Relaxed structures from a DFT study of a Ga dangling bond (backed by three N) near the interface of Al2SiO5 on GaN(0001)

They can include metastable forms and reference structures, such as a clean host or a free molecule. Learned potentials proposed many of the starting structures, and made any amorphous part.

A periodic cell (Al60Ga150H7N150O152Si30, net moment 1 μB), relaxed in HSE06:
549
Lattice="11.037 11.47 0 -11.92 11.47 0 0.5053 -0.5656 23.5528" pbc="T T T"
N -8.335 12.396 0.04
N 3.143 12.397 0.039
N 0.467 1.664 0.066
N 2.695 3.965 0.1
N -3.405 5.553 0.083
N -1.197 7.848 0.076
N -4.244 8.602 0.056
N 7.235 8.603 0.063
N -10.486 10.137 0.052
N 0.993 10.138 0.053
N -2.101 10.872 0.085
N 9.379 10.871 0.085
N 0.024 13.135 0.07
N 2.252 15.435 0.099
N -3.848 17.023 0.089
N -1.64 19.317 0.077
Ga 3.635 7.538 0.543
Ga -3.464 12.196 0.5
Ga 8.017 12.198 0.495
Ga -6.538 12.965 0.5
Ga 4.942 12.964 0.497
Ga 7.13 15.202 0.545
Ga 3.193 19.005 0.542
Ga -0.795 3.004 0.648
Ga 1.42 5.301 0.64
Ga -1.608 6.008 0.622
Ga -4.787 6.823 0.631
Ga -5.632 9.833 0.567
Ga 5.847 9.835 0.569
Ga -8.663 10.557 0.6
Ga 2.816 10.559 0.6
Ga -4.349 15.203 0.554
Ga -7.413 15.986 0.59
Ga 4.065 15.985 0.586
Ga 0.976 16.77 0.639
Ga -2.049 17.478 0.626
Ga -5.229 18.293 0.638
Ga 0.585 8.334 0.665
Ga -2.545 9.082 0.729
Ga -11.813 11.381 0.724
Ga -0.335 11.381 0.724
Ga -9.679 13.663 0.697
Ga 1.799 13.664 0.698
Ga -1.237 14.474 0.654
Ga 0.143 19.803 0.666
Ga -2.985 20.553 0.734
N -3.882 3.741 2.514
N -7.866 7.563 2.539
N 3.616 7.564 2.54
N -5.634 9.882 2.532
N 5.846 9.882 2.534
N -3.452 12.161 2.483
N 8.028 12.161 2.48
N -6.525 12.917 2.482
N 4.954 12.917 2.479
N -4.323 15.213 2.522
N -0.791 2.982 2.594
N 1.427 5.298 2.589
N -1.655 6.042 2.577
N -4.759 6.811 2.587
N 0.561 8.335 2.597
N -2.534 9.102 2.644
N -8.723 10.619 2.561
N 2.757 10.62 2.561
N -11.826 11.38 2.641
N -0.348 11.381 2.641
N -9.629 13.664 2.62
N 1.849 13.664 2.621
N -1.233 14.453 2.599
N -7.41 15.971 2.56
N 4.067 15.969 2.557
N 0.983 16.768 2.59
N -2.097 17.512 2.581
N -5.199 18.281 2.593
N 0.118 19.804 2.597
N -2.975 20.572 2.648
Ga -2.57 2.47 3.173
Ga 2.75 3.999 3.199
Ga -0.337 4.769 3.216
Ga -3.436 5.526 3.183
Ga -6.536 6.29 3.174
Ga 4.944 6.291 3.178
Ga 1.884 7.065 3.238
Ga -1.206 7.819 3.235
Ga -4.325 8.594 3.207
Ga 7.154 8.595 3.212
Ga -7.4 9.341 3.18
Ga 4.08 9.342 3.182
Ga -10.476 10.116 3.242
Ga 1.003 10.118 3.24
Ga -2.131 10.9 3.227
Ga 9.348 10.901 3.229
Ga -5.207 11.659 3.171
Ga 6.273 11.659 3.17
Ga -8.277 12.396 3.199
Ga 3.203 12.397 3.198
Ga -3.012 13.94 3.178
Ga -6.088 14.7 3.166
Ga 5.391 14.7 3.161
Ga 2.307 15.47 3.198
Ga -0.78 16.24 3.222
Ga -3.876 16.997 3.191
Ga 1.44 18.535 3.24
Ga -1.648 19.289 3.241
Ga 0.526 1.703 3.251
Ga 0.084 13.173 3.254
N -2.555 2.468 5.128
N -3.432 5.527 5.14
N -6.534 6.293 5.133
N 4.948 6.294 5.138
N -7.408 9.353 5.144
N 4.073 9.354 5.146
N -5.201 11.655 5.133
N 6.277 11.655 5.131
N -2.998 13.936 5.135
N -6.087 14.703 5.126
N 5.391 14.703 5.121
N 0.538 1.699 5.195
N 2.744 3.992 5.157
N -0.335 4.763 5.16
N 1.87 7.066 5.182
N -1.211 7.832 5.18
N -4.323 8.597 5.159
N 7.157 8.597 5.164
N -10.49 10.121 5.189
N 0.988 10.125 5.186
N -2.116 10.894 5.172
N 9.364 10.894 5.174
N -8.289 12.403 5.158
N 3.189 12.404 5.156
N 0.095 13.169 5.198
N 2.3 15.462 5.156
N -0.78 16.234 5.168
N -3.872 16.999 5.15
N 1.424 18.537 5.186
N -1.654 19.303 5.186
Ga 0.096 -0.086 5.827
Ga 2.312 2.212 5.81
Ga -0.792 2.981 5.784
Ga -3.883 3.74 5.762
Ga 4.511 4.513 5.773
Ga 1.432 5.274 5.794
Ga -1.662 6.039 5.774
Ga -4.772 6.803 5.765
Ga 6.708 6.805 5.775
Ga -7.837 7.571 5.796
Ga 3.644 7.571 5.798
Ga 0.556 8.345 5.826
Ga -2.555 9.102 5.793
Ga 8.924 9.103 5.802
Ga -5.651 9.869 5.788
Ga 5.83 9.87 5.792
Ga -8.723 10.621 5.82
Ga 2.756 10.622 5.819
Ga -0.348 11.383 5.829
Ga -3.439 12.163 5.794
Ga 8.039 12.166 5.789
Ga -6.529 12.928 5.779
Ga 4.95 12.928 5.776
Ga 1.869 13.682 5.81
Ga -1.235 14.451 5.789
Ga -4.323 15.21 5.769
Ga 4.068 15.982 5.769
Ga 0.989 16.744 5.797
Ga -2.103 17.513 5.788
Ga 0.11 19.814 5.837
N -0.783 2.982 7.734
N -3.881 3.739 7.715
N 4.503 4.516 7.726
N 1.435 5.279 7.741
N -1.65 6.042 7.716
N -4.777 6.802 7.715
N 6.705 6.806 7.728
N -7.838 7.567 7.742
N 3.644 7.568 7.743
N -2.551 9.098 7.746
N -5.656 9.873 7.742
N 5.827 9.873 7.747
N -3.427 12.162 7.743
N 8.049 12.168 7.735
N -6.54 12.935 7.727
N 4.938 12.937 7.723
N -1.227 14.452 7.739
N -4.321 15.207 7.723
N 4.059 15.984 7.722
N 0.991 16.748 7.744
N -2.091 17.52 7.734
N 0.092 -0.089 7.789
N 2.306 2.209 7.779
N 0.566 8.361 7.777
N 8.928 9.101 7.758
N -8.732 10.618 7.785
N 2.747 10.619 7.783
N -0.356 11.379 7.792
N 1.861 13.677 7.779
N 0.115 19.83 7.794
Ga -3.43 5.538 8.302
Ga -5.207 11.669 8.344
Ga 6.272 11.672 8.341
Ga -3.871 17.007 8.311
Ga 0.523 1.703 8.388
Ga -2.545 2.482 8.367
Ga 2.752 4.009 8.389
Ga -0.328 4.764 8.352
Ga -6.537 6.284 8.394
Ga 4.944 6.286 8.402
Ga 1.888 7.062 8.386
Ga -1.207 7.828 8.357
Ga -4.327 8.584 8.356
Ga 7.156 8.589 8.377
Ga -7.411 9.33 8.426
Ga 4.069 9.332 8.426
Ga -2.132 10.872 8.419
Ga 9.348 10.882 8.412
Ga -8.281 12.396 8.408
Ga 3.198 12.397 8.405
Ga 0.079 13.171 8.39
Ga -2.987 13.947 8.373
Ga -6.1 14.721 8.362
Ga 5.378 14.722 8.358
Ga 2.309 15.478 8.388
Ga -0.771 16.235 8.359
Ga 1.444 18.531 8.389
Ga -1.657 19.306 8.393
Ga -10.49 10.142 8.472
Ga 0.988 10.142 8.466
N -3.407 5.553 10.227
N -3.85 17.014 10.237
N -2.531 2.508 10.326
N -0.311 4.76 10.302
N 1.893 7.059 10.318
N -1.173 7.816 10.294
N -4.339 8.572 10.296
N 7.143 8.577 10.328
N -5.212 11.699 10.268
N 6.268 11.704 10.264
N -2.972 13.962 10.334
N -6.109 14.737 10.31
N 5.371 14.74 10.305
N -0.758 16.228 10.31
N 1.452 18.525 10.32
N 0.507 1.702 10.351
N 2.74 4.01 10.359
N -6.541 6.259 10.352
N 4.939 6.262 10.36
N -7.411 9.299 10.38
N 4.066 9.303 10.378
N -2.172 10.862 10.398
N 9.313 10.897 10.378
N -8.283 12.389 10.379
N 3.197 12.391 10.375
N 0.061 13.165 10.354
N 2.295 15.477 10.357
N -1.626 19.294 10.355
N -10.5 10.174 10.485
N 0.973 10.175 10.478
Ga -3.884 3.802 10.848
Ga -1.649 6.043 10.843
Ga 2.287 2.21 10.884
Ga -4.762 6.78 10.88
Ga 6.719 6.779 10.889
Ga 0.579 8.327 10.938
Ga -5.636 9.886 10.895
Ga 5.838 9.894 10.9
Ga 7.997 12.202 10.943
Ga -6.519 12.939 10.936
Ga 4.961 12.942 10.935
Ga 1.844 13.677 10.882
Ga -4.325 15.261 10.853
Ga -2.097 17.507 10.861
Ga -0.778 3.012 10.969
Ga 4.497 4.51 11.042
Ga 1.43 5.306 10.953
Ga -2.57 9.021 10.991
Ga -0.438 11.41 11.04
Ga 11.045 11.415 11.035
Ga -3.484 12.187 10.957
Ga -1.221 14.477 10.974
Ga 4.054 15.979 11.037
Ga 0.987 16.772 10.953
Ga 0.146 19.798 10.952
Ga -7.841 7.519 11.107
Ga 3.635 7.526 11.107
Ga 8.91 9.068 11.078
Ga -8.665 10.595 11.11
Ga 2.808 10.598 11.101
H -2.454 8.667 12.478
O -5.477 10.341 12.609
O 5.946 10.37 12.613
O 2.229 2.095 12.746
O -3.903 3.83 12.696
O -1.687 5.677 12.688
O -4.632 6.407 12.666
O 0.954 8.195 12.748
O 1.792 13.557 12.744
O -4.35 15.287 12.702
O -2.13 17.129 12.703
O -5.07 17.861 12.671
O 7.9 12.55 12.816
O -3.58 12.553 12.828
O -6.472 13.288 12.799
O 5.016 13.298 12.795
O 0.578 19.645 12.752
O -0.39 0.385 12.886
O -0.375 3.166 12.876
O 4.156 4.159 12.914
O 1.179 5.46 12.854
O 3.558 7.075 12.883
O -8.196 10.452 12.882
O 3.266 10.467 12.873
O -0.838 11.847 12.895
O -0.813 14.624 12.881
O 3.711 15.629 12.908
O 0.737 16.924 12.854
O 3.134 18.522 12.881
Al -4.815 13.724 13.417
Al 6.676 13.733 13.409
Al 0.609 1.784 13.511
Al -0.344 4.839 13.481
Al -3.284 5.435 13.494
Al 0.174 13.243 13.513
Al -0.779 16.296 13.487
Al -3.728 16.879 13.502
Al -8.062 13.707 13.602
Al 3.424 13.715 13.595
Al 2.154 6.648 13.787
Al 9.062 11.63 13.843
Al 1.708 18.129 13.772
O 8.149 10.035 13.895
Al -2.419 11.657 13.879
O -3.34 10.095 14.004
Si -5.025 10.075 14.092
Si 6.457 10.062 14.066
Si 0.553 8.818 14.181
Si 0.113 20.278 14.165
Al -5.123 7.043 14.267
Al 6.359 7.028 14.269
Si 4.278 4.758 14.444
Si -8.621 10.798 14.379
Si 2.864 10.807 14.375
Si 3.832 16.241 14.435
O -1.44 20.33 14.359
O -0.983 8.882 14.473
O -10.153 10.191 14.451
O 1.339 10.195 14.463
O -3.35 7.04 14.603
O -5.531 8.646 14.615
O 5.95 8.635 14.591
O -8.483 12.367 14.648
O -3.786 18.498 14.601
O 3.02 12.376 14.651
O 5.561 5.593 14.834
Al -2.643 8.636 14.84
Al 8.84 8.622 14.813
O 5.116 17.074 14.827
O -2.714 4.492 14.867
O -3.166 15.945 14.883
O 2.955 5.507 15.098
O 1.157 7.532 15.068
O -4.812 13.868 15.089
O 6.697 13.866 15.082
O -7.827 14.717 15.133
O 3.659 14.725 15.125
O 2.506 16.979 15.093
O 0.696 18.998 15.068
O 0.765 1.717 15.185
O -5.44 11.179 15.162
O 6.101 11.155 15.168
O 0.344 13.176 15.184
O -0.281 5.252 15.257
O -0.727 16.708 15.262
O 9.264 12.182 15.431
O -2.207 12.231 15.456
O -7.926 10.284 15.833
O 3.574 10.29 15.824
Si -1.707 4.761 16.021
Si -2.152 16.219 16.029
Al 0.106 6.759 16.43
O -2.862 9.235 16.409
O 8.624 9.277 16.359
Al -0.335 18.216 16.43
Al 1.089 0.839 16.57
Al -6.303 11.092 16.647
Al 5.199 11.079 16.634
Al 0.656 12.322 16.585
Si -5.238 13.903 16.585
Si 6.261 13.902 16.576
Al -8.274 13.869 16.746
Al 3.239 13.853 16.723
O -1.371 3.368 16.832
O -6.603 12.984 16.843
O 4.9 12.974 16.821
O -10.692 10.594 16.882
O 0.798 10.604 16.892
O -1.818 14.836 16.858
O 1.77 3.508 16.958
Al 2.777 5.037 16.963
O -1.771 6.114 16.953
Al -2.424 12.821 17.008
Al 9.059 12.788 16.98
O 1.308 14.988 16.964
Al 2.33 16.498 16.957
O -2.215 17.574 16.956
O 6.164 15.347 17.228
O -5.32 15.351 17.234
O -9.212 12.456 17.305
O 2.283 12.462 17.302
O 1.471 6.184 17.415
O -0.296 8.168 17.383
Al -8.814 10.638 17.385
Al 2.68 10.643 17.379
O 1.029 17.655 17.417
O -0.754 19.639 17.355
O -4.134 13.081 17.54
O 7.362 13.082 17.534
Al 0.226 3.241 17.676
O 4.005 3.882 17.748
O 3.897 6.605 17.7
Al -0.217 14.716 17.704
O 3.565 15.338 17.732
O 3.455 18.068 17.697
O -4.762 6.766 17.753
O 6.715 6.764 17.75
Si -3.324 9.697 17.827
Si 8.165 9.695 17.794
O -4.935 10.132 17.769
O 6.554 10.121 17.758
O -0.173 1.386 17.861
O -0.605 12.862 17.881
Si 0.417 9.434 17.966
Si -0.037 20.895 17.957
Al -3.039 6.729 18.227
O -9.448 9.047 18.181
O 2.045 9.056 18.184
O -7.258 10.792 18.205
O 4.239 10.795 18.195
O -2.539 11.185 18.225
O 8.947 11.179 18.204
Al -3.482 18.187 18.223
Al 2.419 7.322 18.449
Si -6.157 6.884 18.53
Si 5.323 6.888 18.532
Al 1.982 18.788 18.451
Al -6.366 15.546 18.604
Al 5.111 15.54 18.595
O -3.021 8.44 18.809
O 8.481 8.435 18.763
O -0.163 4.096 19.133
Al -6.032 10.047 19.214
Al 5.46 10.051 19.209
O -0.218 10.199 19.203
Al -1.159 11.618 19.25
Al 10.319 11.617 19.24
O -0.606 15.571 19.161
O -0.666 21.661 19.195
O -2.634 5.311 19.272
O -6.509 8.293 19.273
O 4.98 8.299 19.274
O -3.084 16.776 19.277
Al -4.381 13.198 19.401
Al 7.101 13.199 19.396
O -2.316 2.547 19.479
O -2.756 14.013 19.47
O 5.373 5.578 19.56
O 5.751 14.277 19.644
O 4.929 17.041 19.555
Si -1.702 4.09 19.658
O -5.726 14.284 19.652
Si -2.153 15.556 19.669
O -4.819 11.548 19.981
O 6.67 11.542 19.97
O 2.072 6.959 20.053
O 1.628 18.427 20.054
O -0.787 0.9 20.891
O -1.231 12.37 20.902
O -6.128 10.012 21.075
O 5.352 10.019 21.073
O 1.42 2.57 21.328
O -1.332 3.819 21.286
O 2.325 4.728 21.327
O -2.086 7.301 21.318
O 8.033 9.834 21.35
O -10.179 11.094 21.314
O 1.301 11.097 21.319
O 7.217 13.444 21.35
O 0.975 14.04 21.327
O -1.789 15.285 21.296
O 1.879 16.197 21.326
O -2.53 18.774 21.317
O -5.129 7.486 21.358
O 6.35 7.49 21.363
O -8.556 9.036 21.379
O 2.924 9.04 21.379
O -3.446 9.838 21.354
O -4.258 13.452 21.353
O -7.312 14.091 21.428
O 4.164 14.093 21.423
Al -2.041 2.149 21.519
Al -5.819 5.868 21.516
Al 5.659 5.873 21.521
O 0.303 6.034 21.49
Si 2.408 6.359 21.504
O 4.045 6.682 21.515
Al -6.874 8.431 21.543
Al 4.605 8.437 21.542
O 0.232 8.65 21.469
Si -4.726 10.789 21.482
Si 6.757 10.791 21.478
Al -2.483 13.614 21.535
Si -5.681 14.406 21.523
Si 5.796 14.403 21.518
O -5.232 15.95 21.512
O 6.248 15.945 21.506
O -0.146 17.502 21.489
Si 1.966 17.827 21.504
O 3.603 18.147 21.513
O -0.211 20.119 21.469
Al 0.47 4.236 21.604
Al 0.022 15.705 21.598
Al -3.552 8.125 21.712
Al 7.925 8.125 21.724
Al 0.831 0.991 21.762
Al 3.05 3.209 21.809
Si -9.961 9.59 21.831
Si 1.518 9.592 21.832
Al 0.388 12.462 21.767
Al 2.606 14.679 21.807
Si -0.602 7.318 21.875
Si -1.046 18.788 21.876
H -2.938 5.004 22.618
H -1.591 10.226 22.622
H 9.89 10.222 22.621
H -7.883 11.832 22.574
H 3.594 11.832 22.574
H -3.382 16.472 22.624
N -4.745 11.125 23.254
N 6.736 11.125 23.252
N -2.011 1.934 23.423
N 2.314 6.526 23.381
N -2.454 13.403 23.434
N -5.606 14.161 23.427
N 5.871 14.16 23.422
N 1.871 17.995 23.38
N 0.213 4.174 23.532
N -6.008 5.715 23.539
N 5.471 5.717 23.543
N -6.851 8.74 23.505
N 4.629 8.743 23.505
N -0.232 15.644 23.531
